Relaxed structures from a DFT study of Ni on Si's site at the Si core of the basal 30° Shockley partial in SiC (P63mc)

They can include metastable forms and reference structures, such as a clean host or a free molecule. Learned potentials proposed many of the starting structures, and made any amorphous part.

The defect in the dipole's cell (C448NiSi447, charge -1, net moment 1 μB), relaxed in r2SCAN:
896
Lattice="19.1785 -20.1684 -0.681 18.2296 20.1684 0.7312 0 0 12.3107" pbc="T T T"
C 20.714 -0.308 0.023
Si 11.869 0.264 0.05
Si 17.148 0.311 0.039
Si 20.823 -2.195 0.145
C 15.395 -0.33 0.093
C 17.273 -17.956 0.182
Si 20.834 -17.333 0.189
C 20.888 -15.442 0.244
C 20.897 -5.352 0.247
Si 19.107 -4.727 0.234
C 19.054 -2.832 0.165
C 24.443 -2.793 0.2
Si 15.492 -2.219 0.198
Si 26.229 -2.135 0.233
C 15.554 -15.433 0.278
Si 19.113 -14.809 0.254
C 19.141 -12.913 0.287
C 24.501 -12.927 0.312
Si 15.584 -12.288 0.322
Si 20.925 -12.289 0.289
C 15.593 -10.403 0.324
C 20.932 -10.398 0.302
Si 17.369 -9.772 0.302
Si 22.714 -9.762 0.324
C 17.362 -7.879 0.286
C 22.706 -7.862 0.319
Si 15.583 -7.261 0.3
Si 20.919 -7.242 0.286
C 15.562 -5.375 0.275
Si 13.782 -4.756 0.314
Si 24.477 -4.69 0.286
C 13.742 -2.863 0.278
Si 10.249 -2.319 0.338
C 13.807 -12.902 0.362
C 10.257 -10.392 0.428
C 26.287 -10.405 0.384
Si 12.036 -9.777 0.376
Si 28.07 -9.767 0.45
C 12.033 -7.893 0.357
Si 10.253 -7.287 0.418
Si 26.284 -7.209 0.393
C 10.249 -5.414 0.422
C 26.28 -5.302 0.362
C 28.066 -7.857 0.474
Si 8.479 -4.786 0.496
Si 29.892 -4.7 0.535
C 8.486 -2.907 0.535
C 31.672 -5.353 0.589
C 29.94 -2.814 0.583
Si 4.997 -2.222 0.648
Si 8.667 0.247 0.591
C 3.219 -2.845 0.662
Si 31.752 -2.186 0.673
C 5.074 -0.328 0.746
C 31.921 -0.296 0.795
Si 3.325 0.312 0.773
Si 35.423 0.321 0.825
Si 30.185 0.351 0.874
C 3.425 2.202 0.869
Si 7.05 2.787 0.936
C 8.847 2.114 0.989
C 30.226 2.25 1.009
Si 33.741 2.845 0.95
C 7.09 4.684 0.994
Si 5.303 5.338 0.962
Si 7.111 7.861 1.039
Si 10.698 5.297 1.122
Si 32.017 5.374 1.064
C 10.69 7.211 1.123
Si 28.481 2.941 1.179
C 28.495 4.821 1.159
C 26.709 7.296 1.237
Si 12.472 7.853 1.206
Si 28.488 7.899 1.174
C 12.464 9.753 1.215
Si 24.926 10.397 1.229
C 24.928 12.28 1.224
Si 12.471 12.924 1.244
C 24.982 2.264 1.334
C 12.497 4.683 1.26
C 23.176 4.758 1.331
Si 16.078 5.349 1.331
Si 21.404 5.373 1.35
Si 26.714 5.411 1.254
C 16.052 7.246 1.285
C 21.381 7.267 1.313
Si 17.828 7.876 1.307
Si 23.153 7.896 1.289
C 17.817 9.766 1.293
C 23.148 9.778 1.267
Si 14.248 10.39 1.261
Si 19.596 10.399 1.293
C 14.253 12.29 1.279
C 19.602 12.293 1.299
Si 17.826 12.916 1.306
Si 23.158 12.907 1.27
C 17.851 14.805 1.335
C 23.173 14.791 1.3
Si 16.078 15.44 1.332
Si 21.409 15.431 1.334
C 14.341 2.189 1.427
C 19.705 2.216 1.438
Si 12.525 2.786 1.357
Si 17.92 2.837 1.434
Si 23.223 2.867 1.387
C 17.865 4.726 1.364
C 16.131 17.335 1.391
Si 17.92 17.964 1.41
C 23.356 -0.288 1.543
Si 19.811 0.32 1.546
Si 25.121 0.37 1.529
C 18.006 19.859 1.487
C 18.06 -0.321 1.582
Si 14.454 0.298 1.605
C 19.932 -17.959 1.714
Si 18.166 -17.329 1.731
C 16.394 -2.846 1.736
C 21.732 -2.82 1.704
Si 18.152 -2.209 1.692
Si 23.51 -2.17 1.708
C 12.663 -0.352 1.697
C 18.216 -15.439 1.787
Si 16.445 -14.805 1.818
Si 21.792 -14.815 1.793
C 21.819 -12.916 1.826
Si 18.251 -12.29 1.832
Si 23.606 -12.293 1.849
C 18.26 -10.401 1.839
Si 20.039 -9.767 1.838
C 14.695 -7.881 1.848
C 20.031 -7.871 1.826
Si 18.248 -7.252 1.818
C 18.226 -5.364 1.784
C 23.581 -5.337 1.823
Si 16.442 -4.739 1.796
Si 21.785 -4.713 1.781
C 27.198 -2.732 1.834
Si 12.829 -2.235 1.81
C 16.472 -12.912 1.851
Si 12.922 -12.278 1.912
C 12.928 -10.398 1.906
C 23.609 -10.397 1.869
Si 14.702 -9.772 1.866
Si 25.393 -9.759 1.914
C 25.387 -7.85 1.921
Si 12.913 -7.267 1.884
Si 23.598 -7.229 1.863
C 12.894 -5.38 1.869
Si 11.114 -4.76 1.945
Si 27.184 -4.65 1.913
Si 9.364 -9.777 1.975
C 9.362 -7.899 1.963
Si 7.589 -7.278 2.023
Si 28.963 -7.221 2.031
C 7.597 -5.401 2.045
C 28.972 -5.32 2.046
C 11.067 -2.833 1.952
Si 5.838 -4.751 2.104
Si 7.665 -2.26 2.116
Si 29.043 -2.145 2.111
Si 32.576 -4.718 2.152
C 5.876 -2.857 2.161
C 32.628 -2.823 2.215
Si 2.346 -2.209 2.211
C 7.827 -0.368 2.195
Si 34.426 -2.199 2.256
C 2.42 -0.314 2.289
C 29.344 -0.319 2.331
Si 0.667 0.319 2.309
Si 6.025 0.286 2.275
C 34.524 -0.305 2.354
Si 32.761 0.329 2.38
Ni 27.63 0.462 2.384
C 6.125 2.174 2.442
Si 4.343 2.82 2.426
C 32.85 2.221 2.484
C 4.395 4.713 2.484
Si 9.781 2.727 2.62
Si 31.093 2.861 2.552
C 9.791 4.645 2.625
C 31.128 4.753 2.609
Si 8.001 5.309 2.558
C 8.008 7.221 2.584
C 27.59 2.405 2.686
Si 29.365 5.41 2.692
C 29.377 7.294 2.704
Si 9.792 7.85 2.652
C 9.786 9.754 2.678
Si 11.568 10.394 2.744
Si 25.857 2.912 2.837
C 25.812 4.803 2.808
Si 13.396 5.329 2.801
C 13.375 7.231 2.761
C 24.038 7.288 2.826
Si 15.154 7.866 2.812
Si 20.493 7.885 2.85
Si 25.817 7.899 2.781
C 15.143 9.759 2.806
C 20.485 9.772 2.831
C 25.814 9.777 2.76
Si 16.925 10.395 2.829
Si 22.262 10.402 2.811
C 11.568 12.3 2.769
C 16.93 12.292 2.841
C 22.267 12.291 2.811
Si 15.15 12.917 2.827
Si 20.494 12.915 2.838
C 11.607 2.135 2.899
C 22.35 2.231 2.945
C 15.191 4.713 2.871
C 20.524 4.738 2.901
Si 18.746 5.361 2.896
Si 24.051 5.401 2.853
C 18.719 7.256 2.853
C 15.176 14.809 2.856
C 20.516 14.802 2.868
Si 18.747 15.436 2.884
C 18.794 17.33 2.939
C 17.038 2.206 2.983
Si 15.241 2.824 2.955
Si 20.578 2.847 2.964
C 15.404 -0.334 3.137
C 20.697 -0.311 3.105
C 25.941 -0.268 3.069
Si 17.152 0.31 3.096
Si 22.451 0.333 3.064
C 19.049 -2.834 3.245
Si 20.816 -2.198 3.222
C 17.271 -17.956 3.26
Si 20.836 -17.333 3.265
C 20.889 -15.442 3.321
Si 19.113 -14.809 3.331
C 15.563 -5.376 3.349
C 20.895 -5.354 3.326
Si 19.106 -4.728 3.312
C 13.743 -2.867 3.335
C 24.435 -2.803 3.279
Si 15.493 -2.223 3.262
Si 26.222 -2.087 3.298
Si 11.793 0.254 3.298
C 15.554 -15.433 3.355
C 13.807 -12.902 3.44
C 19.141 -12.913 3.365
C 24.499 -12.924 3.39
Si 15.584 -12.288 3.398
Si 20.925 -12.289 3.366
C 15.593 -10.403 3.399
C 20.932 -10.398 3.38
Si 17.369 -9.772 3.379
Si 22.714 -9.763 3.401
C 12.033 -7.893 3.434
C 17.362 -7.879 3.362
C 22.705 -7.864 3.397
Si 15.583 -7.261 3.377
Si 20.919 -7.243 3.364
C 26.277 -5.305 3.441
Si 13.784 -4.759 3.386
Si 24.473 -4.69 3.363
C 10.256 -10.39 3.506
C 26.287 -10.405 3.462
Si 12.036 -9.776 3.451
Si 28.07 -9.767 3.527
Si 10.252 -7.289 3.486
Si 26.283 -7.21 3.471
C 10.248 -5.417 3.493
C 28.066 -7.857 3.552
Si 8.476 -4.792 3.585
Si 29.885 -4.692 3.617
C 8.474 -2.918 3.646
Si 10.229 -2.318 3.599
C 31.668 -5.348 3.667
C 3.22 -2.844 3.733
C 29.924 -2.798 3.678
Si 4.999 -2.222 3.717
Si 31.732 -2.179 3.756
C 5.083 -0.327 3.789
Si 3.329 0.312 3.83
Si 8.594 0.262 3.841
C 31.842 -0.287 3.906
Si 35.421 0.322 3.903
Si 30.056 0.363 3.935
C 3.428 2.202 3.944
Si 7.036 2.802 4.021
Si 33.738 2.845 4.027
Si 5.3 5.343 4.04
C 8.812 2.138 4.085
C 30.196 2.245 4.089
C 7.082 4.694 4.074
Si 32.016 5.374 4.14
Si 7.111 7.861 4.117
C 10.219 -0.507 4.161
Si 28.449 2.913 4.197
C 28.482 4.804 4.246
Si 10.7 5.297 4.197
C 10.69 7.211 4.2
C 12.503 4.688 4.331
Si 26.708 5.412 4.321
C 26.708 7.296 4.314
Si 12.473 7.853 4.283
Si 28.486 7.902 4.251
C 12.464 9.753 4.293
C 23.148 9.779 4.346
Si 14.247 10.391 4.338
Si 24.926 10.398 4.306
C 24.928 12.282 4.301
Si 12.469 12.927 4.322
Si 23.158 12.908 4.346
C 24.982 2.263 4.408
Si 12.538 2.795 4.428
C 17.863 4.725 4.443
C 23.175 4.758 4.409
Si 16.076 5.348 4.41
Si 21.403 5.374 4.427
C 16.051 7.245 4.363
C 21.381 7.267 4.391
Si 17.827 7.876 4.385
Si 23.152 7.897 4.366
C 17.817 9.766 4.371
Si 19.596 10.399 4.371
C 14.251 12.292 4.357
C 19.602 12.293 4.377
Si 17.826 12.916 4.384
C 17.851 14.805 4.413
C 23.173 14.792 4.372
Si 16.078 15.44 4.41
Si 21.409 15.431 4.41
Si 25.076 0.361 4.526
C 14.358 2.191 4.5
C 19.702 2.216 4.519
Si 17.917 2.835 4.514
Si 23.222 2.866 4.461
C 16.131 17.334 4.468
Si 17.919 17.964 4.488
C 23.326 -0.291 4.628
Si 19.799 0.319 4.628
C 18.004 19.859 4.567
C 18.041 -0.32 4.664
Si 14.539 0.297 4.668
C 19.935 -17.96 4.79
Si 18.167 -17.329 4.807
C 16.382 -2.843 4.815
C 21.725 -2.824 4.782
Si 18.144 -2.209 4.771
Si 23.498 -2.173 4.774
C 12.848 -0.367 4.754
C 18.217 -15.439 4.865
Si 16.445 -14.805 4.894
Si 21.789 -14.811 4.871
C 16.471 -12.911 4.929
C 21.817 -12.914 4.904
Si 18.251 -12.289 4.909
Si 23.606 -12.293 4.927
C 18.259 -10.401 4.917
C 23.609 -10.397 4.947
Si 14.707 -9.778 4.944
Si 20.038 -9.767 4.916
C 14.706 -7.893 4.926
C 20.029 -7.872 4.905
Si 18.246 -7.252 4.896
Si 23.597 -7.231 4.941
C 12.928 -5.419 4.946
C 18.222 -5.364 4.862
C 23.578 -5.34 4.902
Si 16.437 -4.738 4.874
Si 21.782 -4.716 4.858
C 27.189 -2.734 4.908
Si 12.875 -2.262 4.884
Si 12.923 -12.276 4.989
C 12.929 -10.396 4.983
Si 25.393 -9.759 4.992
C 9.364 -7.891 5.041
C 25.387 -7.85 4.999
Si 12.93 -7.287 4.962
Si 11.154 -4.839 5.019
Si 27.182 -4.652 4.985
C 11.168 -3.009 5.021
Si 9.365 -9.773 5.054
Si 7.588 -7.28 5.102
Si 28.962 -7.222 5.108
C 7.59 -5.406 5.125
C 28.969 -5.321 5.124
Si 5.828 -4.757 5.182
Si 32.578 -4.718 5.227
C 5.843 -2.87 5.241
Si 7.602 -2.252 5.198
Si 29.01 -2.141 5.206
C 32.631 -2.824 5.287
Si 2.353 -2.209 5.289
Si 34.427 -2.198 5.33
C 7.615 -0.358 5.295
C 2.439 -0.313 5.364
C 34.521 -0.304 5.424
Si 0.674 0.318 5.385
Si 5.929 0.303 5.366
Si 32.76 0.333 5.445
C 29.147 -0.257 5.481
C 6.101 2.188 5.522
Si 4.333 2.832 5.506
C 32.845 2.223 5.558
Si 31.086 2.861 5.62
C 4.389 4.72 5.562
Si 8.003 5.31 5.635
Si 9.8 2.74 5.687
C 9.797 4.652 5.702
C 31.125 4.752 5.684
C 8.008 7.221 5.662
Si 9.793 7.849 5.73
C 27.585 2.373 5.776
Si 29.367 5.416 5.76
C 13.373 7.229 5.84
C 29.378 7.297 5.779
C 9.787 9.754 5.756
C 25.815 9.779 5.838
Si 11.568 10.394 5.821
C 11.568 12.3 5.846
C 10.245 -0.516 5.901
Si 25.832 2.924 5.905
C 25.819 4.798 5.885
Si 13.394 5.326 5.882
Si 24.051 5.399 5.929
C 18.72 7.256 5.931
C 24.041 7.286 5.903
Si 15.153 7.866 5.89
Si 20.494 7.884 5.928
Si 25.818 7.902 5.857
C 15.142 9.759 5.884
C 20.485 9.772 5.91
Si 16.924 10.395 5.907
Si 22.262 10.403 5.889
C 16.93 12.291 5.918
C 22.268 12.293 5.889
Si 15.15 12.917 5.905
Si 20.495 12.915 5.916
C 15.176 14.808 5.933
C 20.517 14.803 5.945
C 11.638 2.154 5.958
C 22.354 2.231 6.026
Si 15.237 2.822 6.036
Si 20.579 2.847 6.043
C 15.189 4.713 5.952
C 20.526 4.737 5.979
Si 18.747 5.361 5.973
Si 18.748 15.437 5.961
C 18.798 17.332 6.016
C 25.931 -0.286 6.079
Si 22.445 0.334 6.141
Si 27.575 0.553 6.123
C 17.035 2.206 6.066
C 15.396 -0.33 6.249
C 20.696 -0.312 6.188
Si 11.869 0.264 6.205
Si 17.148 0.311 6.196
C 17.269 -17.956 6.335
Si 20.835 -17.332 6.344
C 19.048 -2.834 6.322
Si 20.815 -2.199 6.3
C 15.552 -15.433 6.432
C 20.888 -15.442 6.399
Si 19.113 -14.808 6.409
C 19.142 -12.913 6.442
Si 20.925 -12.289 6.444
C 17.362 -7.879 6.442
Si 20.918 -7.243 6.443
C 15.562 -5.375 6.43
C 20.895 -5.354 6.404
Si 19.105 -4.728 6.39
Si 24.47 -4.695 6.439
C 13.742 -2.863 6.434
C 24.426 -2.803 6.353
Si 15.493 -2.219 6.354
Si 26.203 -2.134 6.362
C 13.806 -12.903 6.517
C 24.502 -12.927 6.468
Si 15.584 -12.289 6.477
C 15.592 -10.403 6.479
C 20.932 -10.398 6.458
C 26.287 -10.404 6.54
Si 12.036 -9.776 6.531
Si 17.369 -9.772 6.457
Si 22.713 -9.762 6.48
C 12.033 -7.893 6.513
C 22.705 -7.863 6.476
Si 15.583 -7.261 6.456
Si 26.283 -7.209 6.549
C 26.278 -5.301 6.518
Si 13.782 -4.756 6.469
Si 10.25 -2.319 6.493
C 10.257 -10.392 6.584
Si 28.07 -9.767 6.605
C 28.065 -7.856 6.63
Si 10.252 -7.287 6.574
C 10.249 -5.414 6.578
C 31.67 -5.349 6.744
Si 8.479 -4.786 6.651
Si 29.89 -4.694 6.69
C 8.486 -2.907 6.69
C 29.935 -2.798 6.744
Si 8.667 0.247 6.747
C 3.22 -2.845 6.817
Si 4.997 -2.222 6.803
Si 31.748 -2.188 6.829
C 5.074 -0.328 6.901
Si 3.325 0.312 6.927
C 31.877 -0.295 6.97
Si 30.134 0.346 7.032
Si 35.417 0.322 6.977
C 3.426 2.203 7.024
C 8.848 2.114 7.144
Si 7.05 2.787 7.091
Si 33.736 2.845 7.102
C 7.09 4.684 7.149
Si 5.303 5.338 7.117
C 30.201 2.244 7.167
Si 32.015 5.373 7.217
Si 7.111 7.861 7.195
Si 28.476 2.967 7.291
C 28.49 4.826 7.319
Si 10.698 5.297 7.278
C 10.69 7.211 7.279
Si 28.488 7.9 7.329
C 12.497 4.683 7.416
Si 26.71 5.417 7.4
C 16.052 7.246 7.441
C 26.708 7.297 7.391
Si 12.472 7.854 7.361
Si 23.155 7.895 7.444
C 12.464 9.753 7.37
C 17.817 9.766 7.448
C 23.149 9.777 7.424
Si 14.247 10.391 7.416
Si 19.596 10.399 7.449
Si 24.926 10.397 7.385
C 14.252 12.292 7.434
C 24.928 12.28 7.38
Si 12.47 12.926 7.399
Si 23.158 12.907 7.425
C 24.998 2.253 7.489
Si 12.525 2.785 7.512
Si 23.225 2.863 7.542
C 17.865 4.726 7.52
C 23.182 4.754 7.487
Si 16.078 5.349 7.487
Si 21.406 5.371 7.505
C 21.383 7.265 7.469
Si 17.828 7.876 7.462
C 19.602 12.293 7.454
Si 17.826 12.916 7.461
C 17.851 14.805 7.49
C 23.173 14.791 7.455
Si 16.078 15.44 7.487
Si 21.409 15.431 7.489
C 16.13 17.335 7.543
Si 25.076 0.353 7.622
C 14.34 2.189 7.583
C 19.706 2.216 7.598
Si 17.92 2.837 7.592
Si 17.919 17.965 7.564
C 18.002 19.86 7.64
C 18.059 -0.321 7.744
C 23.342 -0.297 7.708
Si 19.809 0.321 7.71
Si 18.151 -2.21 7.85
Si 14.454 0.298 7.761
C 19.932 -17.959 7.867
Si 18.166 -17.328 7.883
C 18.216 -15.438 7.941
Si 21.792 -14.815 7.948
C 18.225 -5.364 7.941
Si 21.782 -4.716 7.937
C 16.393 -2.846 7.893
C 21.728 -2.822 7.861
Si 23.502 -2.18 7.858
C 12.663 -0.352 7.853
Si 16.446 -14.805 7.971
C 16.472 -12.911 8.006
C 21.819 -12.916 7.981
Si 18.251 -12.289 7.987
Si 23.606 -12.293 8.005
C 18.26 -10.401 7.994
C 23.61 -10.397 8.025
Si 14.702 -9.772 8.022
Si 20.039 -9.767 7.994
C 14.694 -7.881 8.003
C 20.03 -7.871 7.983
Si 12.913 -7.267 8.04
Si 18.248 -7.252 7.974
Si 23.597 -7.229 8.02
C 12.894 -5.38 8.024
C 23.58 -5.335 7.982
Si 16.442 -4.739 7.952
C 27.205 -2.721 7.98
Si 12.829 -2.235 7.965
Si 12.923 -12.278 8.067
C 12.927 -10.398 8.061
Si 9.364 -9.777 8.131
Si 25.393 -9.759 8.069
C 9.362 -7.899 8.118
C 25.387 -7.849 8.077
Si 11.114 -4.76 8.1
Si 27.189 -4.651 8.061
C 11.067 -2.833 8.107
Si 7.589 -7.278 8.178
Si 28.964 -7.221 8.186
C 7.597 -5.401 8.201
C 28.974 -5.318 8.201
Si 5.838 -4.751 8.259
Si 32.578 -4.72 8.306
C 5.876 -2.857 8.317
Si 7.665 -2.26 8.272
Si 29.052 -2.157 8.287
C 7.827 -0.368 8.35
C 32.632 -2.824 8.368
Si 2.347 -2.209 8.366
Si 34.43 -2.199 8.41
C 2.421 -0.314 8.442
Si 6.025 0.287 8.43
C 34.524 -0.305 8.505
Si 0.668 0.319 8.461
Si 32.762 0.33 8.535
Si 27.641 0.548 8.499
C 29.283 -0.293 8.584
C 6.125 2.174 8.598
C 32.848 2.221 8.636
Si 4.344 2.82 8.581
C 4.395 4.713 8.639
Si 31.092 2.861 8.707
Si 8.001 5.309 8.713
C 8.008 7.221 8.739
Si 9.781 2.727 8.775
C 9.791 4.645 8.781
C 31.127 4.751 8.763
Si 9.792 7.85 8.807
C 9.787 9.754 8.833
C 27.626 2.366 8.865
Si 29.368 5.411 8.851
C 13.375 7.231 8.916
C 29.376 7.292 8.861
Si 25.819 7.899 8.937
C 25.815 9.776 8.916
Si 11.568 10.394 8.899
C 11.568 12.3 8.924
Si 25.858 2.915 8.994
C 15.19 4.713 9.026
C 25.83 4.79 8.962
Si 13.396 5.329 8.957
Si 24.057 5.394 9.009
C 18.721 7.255 9.009
C 24.044 7.281 8.981
Si 15.154 7.866 8.967
Si 20.495 7.883 9.005
C 15.143 9.759 8.961
C 20.485 9.771 8.987
Si 16.925 10.395 8.984
Si 22.262 10.401 8.967
C 16.931 12.292 8.996
C 22.267 12.29 8.967
Si 15.151 12.917 8.982
Si 20.494 12.915 8.994
C 15.177 14.808 9.011
C 20.516 14.802 9.023
Si 18.747 15.436 9.038
C 11.607 2.135 9.054
C 17.037 2.206 9.139
C 22.361 2.23 9.104
Si 15.24 2.824 9.111
Si 20.582 2.846 9.121
C 20.528 4.736 9.057
Si 18.748 5.36 9.051
C 18.795 17.33 9.093
C 26.069 -0.244 9.179
Si 22.464 0.336 9.231
C 15.403 -0.334 9.294
C 20.71 -0.309 9.269
Si 17.151 0.31 9.255
C 17.274 -17.955 9.411
Si 20.836 -17.333 9.419
C 19.052 -2.832 9.403
C 24.451 -2.787 9.429
Si 15.492 -2.223 9.419
Si 20.82 -2.197 9.381
C 15.556 -15.431 9.508
C 20.888 -15.442 9.477
Si 19.113 -14.809 9.486
C 19.141 -12.913 9.52
C 24.499 -12.924 9.545
Si 20.925 -12.289 9.522
C 20.932 -10.398 9.535
Si 17.369 -9.772 9.534
C 17.362 -7.879 9.518
Si 15.583 -7.261 9.533
Si 20.919 -7.242 9.521
C 15.563 -5.376 9.505
C 20.896 -5.352 9.483
Si 13.783 -4.759 9.542
Si 19.106 -4.727 9.469
Si 24.48 -4.687 9.517
C 13.743 -2.867 9.491
Si 26.242 -2.116 9.451
Si 11.793 0.254 9.453
C 13.808 -12.902 9.593
Si 15.585 -12.288 9.553
C 15.593 -10.403 9.554
C 26.287 -10.405 9.617
Si 12.036 -9.776 9.607
Si 22.714 -9.762 9.557
C 12.033 -7.893 9.59
C 22.705 -7.862 9.554
Si 10.252 -7.289 9.642
Si 26.285 -7.209 9.625
C 10.248 -5.417 9.648
C 26.282 -5.299 9.594
C 10.256 -10.39 9.661
Si 28.07 -9.767 9.682
C 28.066 -7.857 9.706
Si 8.476 -4.792 9.74
C 31.672 -5.351 9.823
Si 29.891 -4.699 9.774
C 8.474 -2.918 9.801
C 29.938 -2.804 9.834
Si 10.229 -2.318 9.754
C 3.22 -2.844 9.888
Si 4.999 -2.222 9.872
Si 31.75 -2.185 9.915
C 5.083 -0.327 9.944
Si 3.329 0.312 9.984
Si 8.594 0.262 9.996
C 31.873 -0.293 10.065
Si 35.429 0.322 10.054
Si 30.115 0.354 10.133
C 3.428 2.202 10.098
C 8.812 2.138 10.24
Si 7.036 2.802 10.176
Si 33.742 2.848 10.179
C 7.082 4.694 10.229
Si 5.299 5.343 10.195
C 10.218 -0.507 10.316
C 30.216 2.241 10.253
Si 32.019 5.375 10.295
Si 7.111 7.861 10.272
Si 28.482 2.912 10.395
C 28.487 4.793 10.405
Si 10.7 5.297 10.352
C 10.69 7.211 10.355
Si 12.473 7.853 10.438
Si 28.488 7.903 10.408
C 12.464 9.753 10.448
C 12.503 4.688 10.487
Si 26.714 5.407 10.485
C 16.051 7.245 10.518
C 21.384 7.265 10.547
C 26.711 7.291 10.47
Si 17.828 7.876 10.54
Si 23.156 7.894 10.522
C 17.817 9.765 10.526
C 23.149 9.776 10.501
Si 14.248 10.391 10.494
Si 19.596 10.399 10.527
Si 24.927 10.397 10.462
C 14.252 12.291 10.512
C 19.602 12.293 10.532
C 24.929 12.281 10.456
Si 12.471 12.924 10.477
Si 17.826 12.915 10.539
Si 23.158 12.908 10.501
C 23.174 14.792 10.528
C 25.011 2.265 10.567
Si 12.538 2.796 10.584
Si 23.233 2.864 10.621
C 17.864 4.725 10.597
C 23.185 4.753 10.565
Si 16.077 5.348 10.565
Si 21.408 5.371 10.583
C 17.852 14.805 10.568
Si 16.079 15.439 10.565
Si 21.409 15.431 10.565
C 16.134 17.333 10.621
Si 17.922 17.964 10.642
Si 25.157 0.381 10.705
C 14.357 2.191 10.655
C 19.703 2.216 10.673
Si 17.917 2.835 10.669
C 18.009 19.859 10.718
C 18.043 -0.319 10.82
C 23.397 -0.285 10.779
Si 14.537 0.297 10.824
Si 19.803 0.32 10.786
C 19.935 -17.96 10.945
C 21.741 -2.816 10.936
Si 18.146 -2.208 10.927
Si 23.519 -2.171 10.936
C 12.847 -0.367 10.91
Si 18.168 -17.33 10.962
C 18.217 -15.439 11.02
Si 21.789 -14.811 11.027
C 18.222 -5.363 11.018
Si 16.437 -4.737 11.03
Si 21.787 -4.712 11.014
C 16.384 -2.842 10.971
Si 12.874 -2.262 11.039
Si 16.446 -14.805 11.05
C 16.471 -12.911 11.084
C 21.817 -12.914 11.059
Si 12.924 -12.276 11.144
Si 18.251 -12.289 11.065
Si 23.606 -12.293 11.083
C 12.929 -10.396 11.139
C 18.259 -10.401 11.072
C 23.61 -10.397 11.103
Si 14.707 -9.778 11.099
Si 20.038 -9.767 11.072
Si 25.394 -9.759 11.147
C 14.705 -7.893 11.081
C 20.029 -7.871 11.06
Si 12.93 -7.288 11.117
Si 18.246 -7.251 11.052
Si 23.599 -7.227 11.096
C 12.928 -5.419 11.102
C 23.584 -5.333 11.056
Si 27.188 -4.654 11.143
C 27.2 -2.728 11.065
Si 9.366 -9.774 11.21
C 9.365 -7.892 11.197
C 25.388 -7.848 11.154
Si 11.154 -4.839 11.174
C 11.167 -3.009 11.177
Si 7.588 -7.28 11.257
Si 28.963 -7.225 11.263
C 7.589 -5.406 11.281
C 28.972 -5.326 11.278
Si 5.828 -4.757 11.338
Si 32.581 -4.722 11.384
C 5.843 -2.87 11.396
C 32.639 -2.829 11.444
Si 7.601 -2.252 11.353
Si 2.353 -2.209 11.444
Si 29.031 -2.147 11.366
C 7.614 -0.358 11.45
Si 34.434 -2.199 11.486
C 2.439 -0.313 11.52
Si 0.676 0.317 11.54
Si 5.928 0.303 11.521
C 29.192 -0.263 11.634
C 34.545 -0.306 11.575
Si 32.795 0.333 11.599
C 6.101 2.188 11.678
C 32.86 2.225 11.711
Si 4.333 2.831 11.661
C 4.388 4.72 11.718
Si 9.8 2.74 11.843
Si 31.105 2.868 11.787
C 31.132 4.757 11.838
Si 8.002 5.31 11.79
C 8.008 7.221 11.817
C 9.797 4.652 11.857
Si 29.372 5.415 11.923
C 29.379 7.296 11.932
Si 9.793 7.849 11.885
C 9.787 9.754 11.911
C 27.609 2.344 11.958
C 25.828 4.79 12.044
Si 13.394 5.326 12.038
C 13.373 7.228 11.995
Si 15.153 7.865 12.045
Si 25.82 7.9 12.015
C 15.143 9.758 12.039
C 25.816 9.778 11.993
Si 11.569 10.393 11.977
Si 22.262 10.402 12.044
C 11.569 12.299 12.002
C 22.268 12.292 12.044
C 10.244 -0.516 12.056
C 11.638 2.154 12.114
Si 25.847 2.915 12.089
C 15.189 4.713 12.107
C 20.527 4.737 12.133
Si 18.747 5.36 12.128
Si 24.057 5.395 12.09
C 18.72 7.256 12.086
C 24.043 7.283 12.06
Si 20.494 7.884 12.083
C 20.485 9.771 12.064
Si 16.925 10.394 12.062
C 16.931 12.291 12.073
Si 15.152 12.916 12.06
Si 20.495 12.915 12.071
C 15.179 14.807 12.089
C 20.517 14.803 12.1
Si 18.749 15.437 12.116
C 17.035 2.206 12.22
C 22.359 2.232 12.176
Si 15.237 2.823 12.191
Si 20.582 2.846 12.196
C 18.798 17.332 12.172
C 26.021 -0.266 12.291
Si 22.474 0.337 12.299
Si 27.677 0.543 12.365
